Relaxed point defects in PbSe (Cmcm)

Each is one defect in a periodic cell, named by the atoms that it adds and removes. Nearby atoms may have rearranged, and its site needn't be the most stable one. Unless it was free, the lattice is the bulk crystal's, which may come from another functional.

One interstitial Pb atom (Pb25Se24, charge +1, atomic moments summing to 0.6 μB), relaxed in r2SCAN+rVV10:
49
Lattice="0 -11.9976 0 -6.414 -5.9988 8.8628 -6.414 -5.9988 -8.8628" pbc="T T T"
Pb -6.326 -16.45 -7.68
Se -6.369 -13.611 -7.681
Se -6.571 -10.301 -5.758
Pb -8.546 -13.478 -5.57
Pb -6.461 -7.467 -5.607
Se -8.551 -16.304 -5.548
Pb -4.279 -13.562 -5.523
Se -4.269 -4.367 -5.461
Pb -6.462 -16.421 -3.356
Pb -5.012 -10.417 -3.382
Se -8.553 -19.617 -3.289
Se -6.444 -13.574 -3.295
Pb -8.551 -10.403 -3.336
Se -4.276 -7.7 -3.29
Se -8.565 -16.308 -1.16
Se -4.284 -4.363 -1.244
Pb -10.662 -19.437 -1.052
Pb -4.333 -13.571 -1.124
Pb -8.56 -13.494 -1.072
Pb -6.419 -7.486 -1.072
Pb -2.12 -7.495 -1.069
Se -6.509 -10.322 -0.982
Se -10.567 -10.279 -0.938
Se -2.147 -10.197 -0.661
Pb -2.164 -4.446 0.888
Pb -10.771 -16.471 0.998
Pb -6.383 -16.492 0.967
Se -6.375 -13.655 1.117
Se -10.732 -13.637 1.118
Se -2.141 -13.619 1.077
Se -8.538 -19.637 1.173
Pb -4.339 -10.458 1.22
Se -4.327 -7.623 1.171
Pb -8.532 -10.447 1.287
Se -8.561 -16.38 2.931
Se -4.167 -4.35 3.095
Pb -4.235 -13.517 3.249
Pb -8.551 -13.654 3.273
Pb -6.378 -7.517 3.342
Se -6.431 -10.319 3.407
Pb -5.644 -16.408 5.523
Pb -8.567 -10.878 5.501
Pb -4.236 -10.43 5.493
Se -8.556 -8.056 5.543
Pb -8.533 -17.31 5.636
Se -6.405 -13.7 5.588
Se -4.244 -7.578 5.575
Se -6.418 -10.42 7.615
Pb -6.376 -7.635 7.728

One interstitial Pb atom (Pb25Se24, charge +4), loosely relaxed in HSE06:
49
Lattice="0 -11.9976 0 -6.414 -5.9988 8.8628 -6.414 -5.9988 -8.8628" pbc="T T T"
Se -6.48 -13.517 -7.754
Pb -6.63 -16.302 -7.697
Pb -4.557 -13.496 -5.697
Se -8.63 -16.299 -5.578
Se -6.464 -10.266 -5.605
Se -4.39 -4.291 -5.614
Pb -8.626 -13.477 -5.468
Pb -6.465 -7.452 -5.536
Pb -8.587 -10.395 -3.355
Se -8.566 -19.585 -3.278
Pb -6.58 -16.39 -3.331
Se -6.401 -13.59 -3.303
Pb -4.809 -10.347 -3.291
Se -4.352 -7.641 -3.302
Pb -2.223 -7.736 -1.254
Se -2.243 -10.542 -1.176
Se -10.689 -10.304 -1.15
Se -4.294 -4.547 -1.201
Pb -10.589 -19.465 -1.066
Se -8.592 -16.312 -1.131
Pb -8.428 -13.493 -1.11
Se -6.524 -10.328 -1.104
Pb -6.471 -7.49 -1.055
Pb -4.196 -13.768 -1.05
Pb -6.412 -16.55 1.041
Pb -2.173 -4.473 1.01
Pb -10.78 -16.265 1.051
Se -6.315 -13.737 1.084
Se -2.122 -13.67 1.141
Pb -4.396 -10.569 1.077
Se -8.609 -19.608 1.178
Pb -8.605 -10.384 1.186
Se -4.306 -7.765 1.151
Se -10.566 -13.509 1.28
Se -8.688 -16.31 3.02
Pb -8.269 -13.555 3.267
Pb -4.147 -13.498 3.297
Se -6.469 -10.523 3.256
Pb -6.26 -7.762 3.253
Se -4.27 -4.344 3.269
Pb -8.608 -18.004 5.208
Pb -8.979 -10.985 5.297
Pb -5.987 -16.317 5.502
Pb -4.26 -10.383 5.544
Se -6.398 -13.623 5.585
Se -4.27 -7.588 5.614
Se -7.83 -8.563 6.24
Se -6.534 -10.02 7.661
Pb -6.001 -7.025 8.055

One interstitial Pb atom (Pb25Se24, charge +3, atomic moments summing to 0.7 μB), relaxed in HSE06:
49
Lattice="0 -11.9976 0 -6.414 -5.9988 8.8628 -6.414 -5.9988 -8.8628" pbc="T T T"
Pb -6.559 -16.561 -8.191
Se -6.501 -13.603 -8.007
Se -8.305 -16.077 -5.571
Pb -5.782 -14.584 -5.564
Se -6.379 -10.293 -5.563
Se -4.163 -4.742 -5.57
Pb -6.394 -7.43 -5.509
Se -8.483 -19.52 -3.276
Pb -8.514 -10.312 -3.324
Se -4.281 -7.538 -3.285
Pb -4.512 -10.297 -3.221
Se -6.405 -13.556 -3.06
Pb -6.444 -16.485 -2.917
Se -2.182 -10.351 -1.267
Pb -2.185 -7.543 -1.221
Pb -10.662 -19.495 -1.129
Se -10.608 -10.307 -1.144
Se -6.373 -10.288 -1.053
Se -4.152 -4.314 -1.115
Se -8.549 -16.327 -1.042
Pb -8.54 -13.512 -0.963
Pb -4.197 -13.506 -0.997
Pb -6.451 -7.518 -1.046
Pb -10.77 -16.392 1.048
Pb -6.298 -16.464 1.122
Pb -4.172 -10.392 1.14
Se -4.243 -7.59 1.132
Pb -2.029 -4.342 1.104
Se -8.493 -19.615 1.232
Se -6.364 -13.652 1.198
Se -10.662 -13.639 1.174
Se -2.037 -13.532 1.153
Pb -8.58 -10.411 1.16
Se -8.379 -16.264 3.257
Pb -4.258 -13.52 3.338
Se -6.321 -10.419 3.289
Se -4.188 -4.339 3.297
Pb -8.518 -13.443 3.358
Pb -6.263 -7.644 3.364
Pb -2.462 -7.23 3.355
Pb -9.81 -18.6 3.549
Pb -6.314 -16.45 5.494
Pb -8.513 -10.45 5.502
Pb -4.175 -10.463 5.517
Se -6.352 -13.643 5.551
Se -4.196 -7.655 5.612
Se -8.407 -19.659 5.664
Se -6.306 -10.36 7.683
Pb -6.276 -7.569 7.817

One interstitial Pb atom (Pb25Se24, charge +2), relaxed in HSE06:
49
Lattice="0 -11.9976 0 -6.414 -5.9988 8.8628 -6.414 -5.9988 -8.8628" pbc="T T T"
Pb -6.544 -16.553 -8.142
Se -6.487 -13.683 -8.073
Se -8.31 -16.085 -5.576
Se -6.393 -10.347 -5.566
Se -4.162 -4.807 -5.589
Pb -5.688 -14.51 -5.524
Pb -8.825 -13.254 -5.511
Pb -6.365 -7.454 -5.484
Se -8.481 -19.538 -3.281
Pb -8.498 -10.333 -3.318
Se -4.309 -7.629 -3.31
Pb -4.511 -10.367 -3.184
Pb -6.474 -16.429 -2.926
Se -6.471 -13.536 -2.933
Se -2.181 -10.306 -1.261
Se -10.604 -10.321 -1.152
Pb -2.148 -7.484 -1.233
Pb -10.683 -19.502 -1.13
Pb -6.434 -7.485 -1.075
Se -4.162 -4.295 -1.118
Se -8.572 -16.364 -1.03
Pb -4.236 -13.484 -0.992
Se -6.386 -10.257 -1.043
Pb -8.533 -13.522 -0.931
Pb -10.8 -16.383 1.039
Pb -6.302 -16.463 1.122
Se -2.033 -13.556 1.149
Pb -4.151 -10.386 1.142
Se -4.227 -7.588 1.139
Pb -2.024 -4.348 1.096
Se -8.486 -19.64 1.217
Se -6.366 -13.651 1.202
Se -10.708 -13.644 1.196
Pb -8.597 -10.435 1.161
Se -8.365 -16.217 3.252
Pb -4.227 -13.532 3.332
Pb -8.571 -13.404 3.349
Se -6.321 -10.403 3.293
Se -4.191 -4.344 3.297
Pb -6.241 -7.633 3.362
Pb -9.757 -18.552 3.502
Pb -6.32 -16.429 5.504
Se -6.338 -13.632 5.53
Pb -4.17 -10.472 5.503
Pb -8.553 -10.437 5.474
Se -4.188 -7.663 5.596
Se -8.423 -19.656 5.653
Se -6.312 -10.339 7.675
Pb -6.294 -7.546 7.806

One interstitial Pb atom (Pb25Se24), relaxed in HSE06:
49
Lattice="0 -11.9976 0 -6.414 -5.9988 8.8628 -6.414 -5.9988 -8.8628" pbc="T T T"
Se -6.361 -13.613 -7.659
Pb -6.322 -16.448 -7.632
Se -6.592 -10.334 -5.843
Pb -8.555 -13.472 -5.578
Pb -6.466 -7.533 -5.65
Se -8.562 -16.272 -5.519
Pb -4.27 -13.52 -5.524
Se -4.268 -4.311 -5.416
Pb -6.47 -16.419 -3.362
Se -8.558 -19.625 -3.293
Se -6.456 -13.579 -3.302
Pb -5.109 -10.529 -3.345
Pb -8.574 -10.382 -3.335
Se -4.294 -7.798 -3.295
Se -4.314 -4.36 -1.27
Se -8.574 -16.285 -1.187
Pb -4.318 -13.581 -1.154
Pb -10.695 -19.459 -1.053
Pb -8.567 -13.494 -1.092
Pb -6.407 -7.5 -1.089
Pb -2.143 -7.496 -1.124
Se -6.518 -10.286 -0.872
Se -10.562 -10.246 -0.792
Se -2.125 -10.156 -0.594
Pb -6.408 -16.496 0.937
Pb -2.158 -4.46 0.867
Pb -10.763 -16.47 0.991
Se -2.15 -13.626 1.04
Se -6.382 -13.659 1.097
Se -10.725 -13.641 1.118
Se -8.53 -19.599 1.209
Pb -4.335 -10.469 1.238
Se -4.331 -7.641 1.176
Pb -8.528 -10.409 1.308
Se -8.556 -16.383 2.908
Se -4.18 -4.409 2.954
Pb -4.25 -13.609 3.194
Pb -8.544 -13.672 3.273
Pb -6.38 -7.479 3.338
Se -6.411 -10.269 3.443
Pb -5.497 -16.5 5.543
Pb -8.558 -10.794 5.512
Pb -4.239 -10.438 5.491
Se -8.543 -19.961 5.566
Se -6.39 -13.785 5.599
Se -4.234 -7.585 5.58
Pb -8.501 -17.161 5.66
Se -6.389 -10.414 7.602
Pb -6.374 -7.632 7.703

One interstitial Se atom (Pb24Se25), loosely relaxed in r2SCAN+rVV10:
49
Lattice="0 -11.9976 0 -6.414 -5.9988 8.8628 -6.414 -5.9988 -8.8628" pbc="T T T"
Pb -6.41 -16.418 -7.71
Se -6.412 -13.595 -7.663
Se -8.559 -16.293 -5.514
Pb -8.565 -13.491 -5.495
Se -6.37 -10.353 -5.51
Pb -6.361 -7.537 -5.46
Se -4.288 -4.437 -5.53
Pb -4.377 -13.587 -5.441
Se -8.556 -19.643 -3.255
Pb -6.414 -16.472 -3.336
Pb -8.545 -10.447 -3.316
Se -6.403 -13.636 -3.215
Pb -4.31 -10.435 -3.204
Se -4.315 -7.581 -3.155
Se -8.546 -16.399 -1.127
Pb -8.547 -13.617 -1.081
Se -10.653 -10.309 -1.051
Se -6.427 -10.328 -1.08
Pb -6.466 -7.497 -1.069
Pb -2.146 -7.46 -1.064
Se -4.236 -4.302 -1.138
Pb -10.646 -19.474 -1.022
Pb -4.262 -13.484 -1.038
Se -2.143 -10.273 -1.012
Pb -10.843 -16.397 0.976
Pb -6.259 -16.398 1.021
Pb -8.571 -10.61 1.01
Se -8.513 -19.865 1.091
Pb -4.291 -10.385 1.132
Se -10.642 -13.595 1.22
Se -6.457 -13.592 1.245
Se -2.134 -13.599 1.225
Se -4.288 -7.558 1.207
Pb -2.136 -4.398 1.158
Se -8.587 -17.562 2.533
Pb -8.566 -13.001 3.325
Se -6.418 -10.412 3.35
Pb -4.326 -13.485 3.4
Pb -6.343 -7.57 3.414
Se -4.303 -4.313 3.367
Se -8.53 -15.691 3.981
Pb -4.295 -10.441 5.539
Pb -8.554 -10.323 5.573
Se -8.55 -19.527 5.67
Pb -6.329 -16.374 5.663
Se -6.351 -13.534 5.716
Se -4.272 -7.618 5.657
Se -6.493 -10.25 7.708
Pb -6.445 -7.442 7.819

One interstitial Se atom (Pb24Se25, charge +2), loosely relaxed in r2SCAN+rVV10:
49
Lattice="0 -11.9976 0 -6.414 -5.9988 8.8628 -6.414 -5.9988 -8.8628" pbc="T T T"
Pb -5.8 -17.299 -7.809
Se -6.334 -13.124 -7.434
Se -8.492 -16.134 -5.64
Se -6.492 -10.313 -5.571
Se -4.291 -4.298 -5.596
Pb -6.517 -7.575 -5.456
Pb -4.217 -13.498 -5.414
Pb -8.834 -13.234 -5.254
Pb -4.312 -10.469 -3.42
Se -8.614 -19.495 -3.257
Pb -6.377 -16.381 -3.342
Se -6.435 -13.576 -3.273
Pb -8.498 -10.301 -3.326
Se -4.344 -7.632 -3.332
Se -2.273 -10.516 -1.287
Pb -2.367 -7.619 -1.276
Se -4.293 -4.39 -1.173
Pb -10.723 -19.506 -1.101
Se -8.553 -16.303 -1.137
Pb -8.541 -13.481 -1.055
Pb -4.292 -13.546 -1.084
Se -10.687 -10.304 -1.084
Se -6.431 -10.265 -1.143
Pb -6.458 -7.431 -1.062
Pb -4.414 -10.407 1.042
Pb -10.522 -16.541 1.076
Pb -6.391 -16.448 1.077
Pb -8.454 -10.382 1.085
Se -1.15 -9.103 1.106
Pb -2.2 -4.483 1.09
Se -8.551 -19.577 1.166
Se -10.606 -13.768 1.186
Se -6.413 -13.628 1.156
Se -2.167 -13.642 1.168
Se -4.366 -7.573 1.183
Se -8.524 -16.39 3.32
Pb -8.524 -13.571 3.306
Pb -4.349 -13.562 3.331
Se -6.404 -10.354 3.328
Se -4.288 -4.393 3.313
Pb -6.464 -7.518 3.353
Pb -8.558 -10.561 5.489
Se -8.544 -19.749 5.644
Pb -6.435 -16.513 5.564
Se -6.425 -13.691 5.631
Pb -4.33 -10.413 5.557
Se -4.338 -7.618 5.68
Se -6.406 -10.525 7.677
Pb -6.583 -7.754 7.756

One interstitial Se atom (Pb24Se25, charge +4), loosely relaxed in r2SCAN+rVV10:
49
Lattice="0 -11.9976 0 -6.414 -5.9988 8.8628 -6.414 -5.9988 -8.8628" pbc="T T T"
Pb -6.325 -16.409 -7.694
Se -6.329 -13.57 -7.633
Pb -4.14 -13.625 -5.566
Se -6.444 -10.292 -5.617
Se -4.251 -4.429 -5.563
Se -8.559 -16.275 -5.539
Pb -8.554 -13.458 -5.505
Pb -6.388 -7.485 -5.527
Pb -4.78 -10.935 -3.473
Pb -8.544 -10.326 -3.36
Se -8.552 -19.533 -3.288
Pb -6.455 -16.434 -3.336
Se -6.379 -13.578 -3.307
Se -4.012 -7.824 -3.258
Se -8.55 -16.246 -1.191
Se -6.394 -10.373 -1.171
Se -10.7 -10.347 -1.166
Pb -10.714 -19.547 -1.087
Pb -4.275 -13.633 -1.095
Pb -8.522 -13.429 -1.119
Pb -6.387 -7.575 -1.087
Se -4.249 -4.45 -1.144
Se -2.156 -10.16 -0.829
Pb -2.139 -7.199 -0.591
Se -8.54 -19.654 0.994
Pb -6.446 -16.48 1.041
Pb -10.68 -16.448 1.004
Se -10.79 -13.618 1.053
Se -6.351 -13.644 1.082
Pb -8.543 -10.469 1.082
Pb -2.147 -4.236 1.081
Pb -4.354 -10.427 1.199
Se -4.365 -7.589 1.231
Se -2.134 -13.423 1.259
Pb -8.594 -13.485 2.94
Se -8.576 -16.352 3.057
Pb -4.28 -13.474 3.34
Se -6.469 -10.449 3.292
Pb -6.519 -7.655 3.323
Se -4.262 -4.282 3.255
Pb -5.852 -16.97 5.437
Pb -8.573 -10.481 5.531
Pb -4.205 -10.418 5.541
Se -8.56 -19.615 5.571
Se -6.682 -13.752 5.598
Se -4.308 -7.552 5.552
Se -8.492 -15.37 5.739
Se -6.47 -10.417 7.695
Pb -6.461 -7.615 7.765

One interstitial Se atom (Pb24Se25, charge +1, atomic moments summing to 0.7 μB), loosely relaxed in r2SCAN+rVV10:
49
Lattice="0 -11.9976 0 -6.414 -5.9988 8.8628 -6.414 -5.9988 -8.8628" pbc="T T T"
Pb -6.416 -16.408 -7.707
Se -6.389 -13.582 -7.657
Se -8.55 -16.301 -5.516
Pb -8.569 -13.496 -5.49
Se -6.362 -10.357 -5.505
Pb -6.397 -7.541 -5.466
Se -4.27 -4.319 -5.52
Pb -4.415 -13.508 -5.396
Se -8.554 -19.645 -3.264
Pb -6.443 -16.461 -3.325
Pb -8.56 -10.453 -3.321
Se -6.414 -13.633 -3.211
Se -4.295 -7.609 -3.178
Pb -4.36 -10.446 -3.144
Pb -10.664 -19.475 -1.052
Se -8.547 -16.382 -1.125
Se -6.452 -10.377 -1.069
Se -10.66 -10.31 -1.053
Pb -6.46 -7.549 -1.086
Pb -2.128 -7.476 -1.064
Se -4.212 -4.293 -1.142
Pb -8.559 -13.589 -1.05
Pb -4.238 -13.478 -1.027
Se -2.13 -10.294 -1.013
Se -8.499 -19.801 1.041
Pb -10.856 -16.39 0.974
Pb -6.224 -16.421 0.967
Pb -8.605 -10.541 1.052
Se -10.655 -13.602 1.223
Se -2.133 -13.613 1.222
Pb -4.264 -10.382 1.157
Se -4.301 -7.562 1.202
Pb -2.14 -4.418 1.159
Se -6.464 -13.656 1.257
Se -8.525 -17.516 2.514
Pb -8.575 -13.017 3.299
Se -6.408 -10.402 3.343
Se -4.33 -4.333 3.336
Pb -4.322 -13.504 3.394
Pb -6.311 -7.57 3.442
Se -8.558 -15.701 3.993
Pb -4.272 -10.436 5.549
Pb -8.535 -10.314 5.549
Se -8.54 -19.52 5.668
Pb -6.317 -16.414 5.685
Se -6.379 -13.571 5.682
Se -4.267 -7.616 5.652
Se -6.476 -10.27 7.71
Pb -6.453 -7.456 7.828

One interstitial Se atom (Pb24Se25, charge +3, atomic moments summing to 0.7 μB), loosely relaxed in r2SCAN+rVV10:
49
Lattice="0 -11.9976 0 -6.414 -5.9988 8.8628 -6.414 -5.9988 -8.8628" pbc="T T T"
Pb -5.678 -5.331 -7.812
Se -6.456 -13.201 -7.5
Se -8.527 -16.153 -5.552
Se -6.47 -10.351 -5.585
Se -4.269 -4.305 -5.604
Pb -6.522 -7.597 -5.488
Pb -4.256 -13.509 -5.419
Pb -8.829 -13.211 -5.218
Pb -4.315 -10.406 -3.415
Se -8.587 -19.488 -3.259
Pb -6.378 -16.374 -3.332
Se -6.433 -13.564 -3.278
Pb -8.487 -10.293 -3.318
Se -4.351 -7.582 -3.338
Se -2.264 -10.404 -1.256
Pb -2.364 -7.533 -1.298
Se -4.299 -4.394 -1.164
Pb -10.7 -19.51 -1.137
Se -8.544 -16.318 -1.148
Pb -4.316 -13.549 -1.091
Se -10.664 -10.318 -1.12
Se -6.406 -10.278 -1.131
Pb -6.431 -7.43 -1.054
Pb -8.543 -13.489 -1.05
Pb -10.538 -16.591 1.064
Pb -6.401 -16.451 1.101
Se -2.174 -13.623 1.148
Pb -8.433 -10.356 1.088
Pb -4.43 -10.427 1.059
Pb -2.231 -4.459 1.077
Se -8.567 -19.561 1.176
Se -10.605 -13.807 1.163
Se -6.411 -13.634 1.155
Se -1.168 -9.247 1.203
Se -4.302 -7.594 1.194
Se -8.55 -16.382 3.311
Pb -8.516 -13.559 3.299
Pb -4.346 -13.549 3.34
Se -6.407 -10.346 3.316
Se -4.273 -4.387 3.323
Pb -6.463 -7.519 3.351
Pb -8.548 -10.548 5.474
Se -8.563 -19.725 5.603
Pb -6.441 -16.514 5.566
Se -6.429 -13.696 5.609
Pb -4.33 -10.404 5.587
Se -4.357 -7.609 5.682
Se -6.425 -10.525 7.681
Pb -6.587 -7.754 7.755

One interstitial Se atom (Pb24Se25, charge +4), loosely relaxed in HSE06:
49
Lattice="0 -11.9976 0 -6.414 -5.9988 8.8628 -6.414 -5.9988 -8.8628" pbc="T T T"
Pb -6.314 -16.379 -7.675
Se -6.329 -13.566 -7.625
Pb -4.134 -13.626 -5.56
Se -6.452 -10.299 -5.625
Se -4.252 -4.415 -5.573
Se -8.562 -16.275 -5.529
Pb -8.559 -13.473 -5.491
Pb -6.4 -7.508 -5.542
Pb -4.799 -10.93 -3.477
Pb -8.545 -10.318 -3.356
Se -8.551 -19.543 -3.283
Pb -6.446 -16.41 -3.335
Se -6.373 -13.568 -3.3
Se -3.967 -7.867 -3.234
Se -8.548 -16.249 -1.212
Se -6.405 -10.377 -1.172
Se -10.68 -10.348 -1.152
Se -4.239 -4.445 -1.157
Pb -10.7 -19.564 -1.079
Pb -4.27 -13.65 -1.11
Pb -8.529 -13.443 -1.12
Pb -6.402 -7.592 -1.081
Se -2.15 -10.117 -0.85
Pb -2.135 -7.19 -0.569
Se -8.539 -19.67 0.989
Pb -6.453 -16.468 1.046
Pb -10.667 -16.431 1.005
Se -10.806 -13.614 1.046
Se -6.334 -13.645 1.073
Pb -8.542 -10.477 1.1
Pb -2.146 -4.231 1.062
Pb -4.358 -10.408 1.211
Se -4.361 -7.593 1.228
Se -2.135 -13.437 1.27
Pb -8.587 -13.504 2.925
Se -8.581 -16.332 3.023
Pb -4.273 -13.5 3.33
Se -6.462 -10.443 3.278
Pb -6.522 -7.659 3.334
Se -4.255 -4.289 3.251
Pb -5.841 -16.95 5.447
Pb -8.569 -10.463 5.539
Pb -4.214 -10.394 5.54
Se -8.559 -19.613 5.555
Se -6.723 -13.805 5.62
Se -4.316 -7.544 5.557
Se -8.513 -15.36 5.759
Se -6.485 -10.405 7.684
Pb -6.469 -7.62 7.753

One interstitial Se atom (Pb24Se25, charge +3, atomic moments summing to 0.7 μB), loosely relaxed in HSE06:
49
Lattice="0 -11.9976 0 -6.414 -5.9988 8.8628 -6.414 -5.9988 -8.8628" pbc="T T T"
Se -6.499 -13.223 -7.489
Se -8.505 -16.096 -5.589
Se -6.475 -10.362 -5.586
Se -4.256 -4.295 -5.588
Pb -6.532 -7.614 -5.49
Pb -4.266 -13.509 -5.429
Pb -8.844 -13.19 -5.222
Pb -4.306 -10.387 -3.417
Se -8.587 -19.506 -3.251
Pb -6.369 -16.367 -3.31
Se -6.437 -13.58 -3.28
Pb -8.48 -10.294 -3.323
Se -4.349 -7.581 -3.331
Se -2.281 -10.391 -1.266
Pb -2.363 -7.544 -1.299
Se -4.294 -4.389 -1.164
Pb -10.708 -19.513 -1.129
Se -8.55 -16.327 -1.144
Pb -4.316 -13.559 -1.094
Pb -8.543 -13.514 -1.054
Se -10.665 -10.31 -1.13
Se -6.407 -10.273 -1.137
Pb -6.433 -7.438 -1.045
Pb -10.538 -16.601 1.072
Pb -6.392 -16.438 1.103
Se -2.166 -13.632 1.146
Pb -12.056 -11.357 1.062
Pb -4.439 -10.396 1.054
Pb -8.422 -10.342 1.093
Pb -2.232 -4.452 1.089
Se -8.563 -19.563 1.179
Se -10.593 -13.843 1.161
Se -6.409 -13.632 1.16
Se -1.167 -9.262 1.213
Se -4.301 -7.59 1.194
Se -8.554 -16.38 3.292
Pb -8.52 -13.57 3.301
Pb -4.342 -13.572 3.336
Se -6.408 -10.332 3.308
Pb -6.468 -7.517 3.336
Se -4.272 -4.392 3.315
Pb -8.537 -10.538 5.491
Se -8.568 -19.727 5.6
Pb -6.447 -16.485 5.557
Se -6.422 -13.685 5.611
Pb -4.343 -10.39 5.603
Se -4.357 -7.612 5.683
Se -6.416 -10.527 7.674
Pb -6.6 -7.76 7.755

One interstitial Se atom (Pb24Se25, charge +2), loosely relaxed in HSE06:
49
Lattice="0 -11.9976 0 -6.414 -5.9988 8.8628 -6.414 -5.9988 -8.8628" pbc="T T T"
Pb -5.787 -17.316 -7.793
Se -6.363 -13.121 -7.41
Se -8.453 -16.062 -5.684
Se -6.51 -10.315 -5.58
Se -4.285 -4.291 -5.587
Pb -6.523 -7.585 -5.458
Pb -4.22 -13.501 -5.423
Pb -8.84 -13.199 -5.247
Pb -4.305 -10.463 -3.414
Se -8.616 -19.503 -3.251
Pb -6.361 -16.372 -3.328
Se -6.444 -13.587 -3.272
Pb -8.492 -10.293 -3.328
Se -4.348 -7.635 -3.329
Se -2.293 -10.516 -1.304
Pb -2.372 -7.656 -1.288
Se -4.292 -4.389 -1.176
Pb -10.735 -19.501 -1.094
Se -8.558 -16.31 -1.136
Pb -4.29 -13.558 -1.086
Pb -8.542 -13.503 -1.054
Se -10.689 -10.295 -1.086
Se -6.439 -10.262 -1.14
Pb -6.455 -7.44 -1.054
Pb -4.414 -10.391 1.033
Pb -10.526 -16.546 1.074
Pb -6.381 -16.439 1.084
Pb -8.451 -10.372 1.094
Se -1.149 -9.079 1.127
Pb -2.199 -4.474 1.101
Se -8.548 -19.583 1.17
Se -10.592 -13.795 1.19
Se -2.162 -13.651 1.158
Se -6.413 -13.631 1.161
Se -4.361 -7.582 1.184
Se -8.529 -16.39 3.303
Pb -8.531 -13.581 3.31
Pb -4.349 -13.588 3.33
Se -6.4 -10.349 3.316
Pb -6.466 -7.53 3.334
Se -4.287 -4.402 3.302
Pb -8.542 -10.555 5.503
Se -8.545 -19.757 5.647
Pb -6.452 -16.494 5.564
Se -6.418 -13.688 5.629
Pb -4.338 -10.402 5.57
Se -4.336 -7.623 5.678
Se -6.395 -10.523 7.663
Pb -6.591 -7.755 7.758

One interstitial Se atom (Pb24Se25, charge +1, atomic moments summing to 0.7 μB), relaxed in HSE06:
49
Lattice="0 -11.9976 0 -6.414 -5.9988 8.8628 -6.414 -5.9988 -8.8628" pbc="T T T"
Pb -6.414 -16.391 -7.706
Se -6.389 -13.58 -7.65
Se -8.549 -16.298 -5.52
Pb -8.571 -13.505 -5.494
Se -6.366 -10.353 -5.512
Pb -6.397 -7.552 -5.467
Se -4.276 -4.312 -5.525
Pb -4.415 -13.52 -5.404
Se -8.553 -19.646 -3.26
Pb -6.447 -16.449 -3.321
Pb -8.559 -10.439 -3.316
Se -6.406 -13.637 -3.213
Se -4.284 -7.603 -3.182
Pb -4.377 -10.414 -3.128
Pb -10.67 -19.488 -1.061
Se -8.547 -16.368 -1.126
Se -6.463 -10.378 -1.062
Pb -6.457 -7.567 -1.093
Pb -2.13 -7.493 -1.067
Se -4.218 -4.289 -1.136
Pb -8.564 -13.589 -1.049
Pb -4.229 -13.483 -1.042
Se -10.644 -10.307 -1.036
Se -2.135 -10.292 -1.021
Se -8.491 -19.817 1.035
Pb -10.868 -16.39 0.966
Pb -6.217 -16.412 0.966
Pb -8.599 -10.54 1.073
Se -10.657 -13.606 1.219
Se -2.136 -13.621 1.224
Pb -4.264 -10.375 1.163
Se -4.297 -7.571 1.206
Pb -2.135 -4.412 1.165
Se -6.463 -13.661 1.262
Se -8.521 -17.5 2.52
Pb -8.582 -13.019 3.277
Se -6.406 -10.4 3.347
Se -4.328 -4.336 3.329
Pb -4.323 -13.521 3.402
Pb -6.309 -7.583 3.434
Se -8.553 -15.698 4.004
Pb -4.27 -10.429 5.548
Pb -8.533 -10.311 5.541
Se -8.54 -19.532 5.669
Pb -6.302 -16.395 5.708
Se -6.386 -13.576 5.676
Se -4.271 -7.622 5.651
Se -6.479 -10.266 7.706
Pb -6.465 -7.463 7.817

One interstitial Se atom (Pb24Se25), loosely relaxed in HSE06:
49
Lattice="0 -11.9976 0 -6.414 -5.9988 8.8628 -6.414 -5.9988 -8.8628" pbc="T T T"
Pb -6.406 -16.405 -7.707
Se -6.408 -13.596 -7.655
Se -8.556 -16.293 -5.519
Pb -8.568 -13.505 -5.499
Se -6.374 -10.35 -5.518
Pb -6.36 -7.548 -5.46
Se -4.3 -4.434 -5.531
Pb -4.367 -13.601 -5.449
Se -8.554 -19.638 -3.252
Pb -6.419 -16.458 -3.33
Pb -8.543 -10.428 -3.309
Se -6.394 -13.638 -3.219
Pb -4.32 -10.409 -3.185
Se -4.303 -7.58 -3.16
Se -8.549 -16.389 -1.128
Pb -8.551 -13.618 -1.079
Se -6.44 -10.327 -1.064
Pb -6.467 -7.519 -1.076
Pb -2.146 -7.481 -1.068
Se -4.237 -4.298 -1.142
Pb -10.649 -19.495 -1.034
Pb -4.254 -13.491 -1.048
Se -10.64 -10.311 -1.033
Se -2.143 -10.274 -1.018
Pb -10.846 -16.397 0.973
Pb -6.256 -16.388 1.017
Pb -8.567 -10.606 1.031
Se -8.512 -19.881 1.092
Pb -4.292 -10.373 1.136
Se -10.648 -13.608 1.224
Se -6.451 -13.591 1.248
Se -2.133 -13.604 1.226
Se -4.29 -7.561 1.212
Pb -2.135 -4.389 1.158
Se -8.593 -17.536 2.547
Pb -8.572 -13.001 3.296
Se -6.411 -10.409 3.348
Pb -4.33 -13.502 3.4
Pb -6.353 -7.586 3.404
Se -4.301 -4.313 3.361
Se -8.525 -15.673 4.002
Pb -4.291 -10.431 5.536
Pb -8.552 -10.317 5.566
Se -8.547 -19.531 5.669
Pb -6.314 -16.355 5.68
Se -6.359 -13.537 5.709
Se -4.28 -7.624 5.655
Se -6.491 -10.253 7.704
Pb -6.456 -7.456 7.81
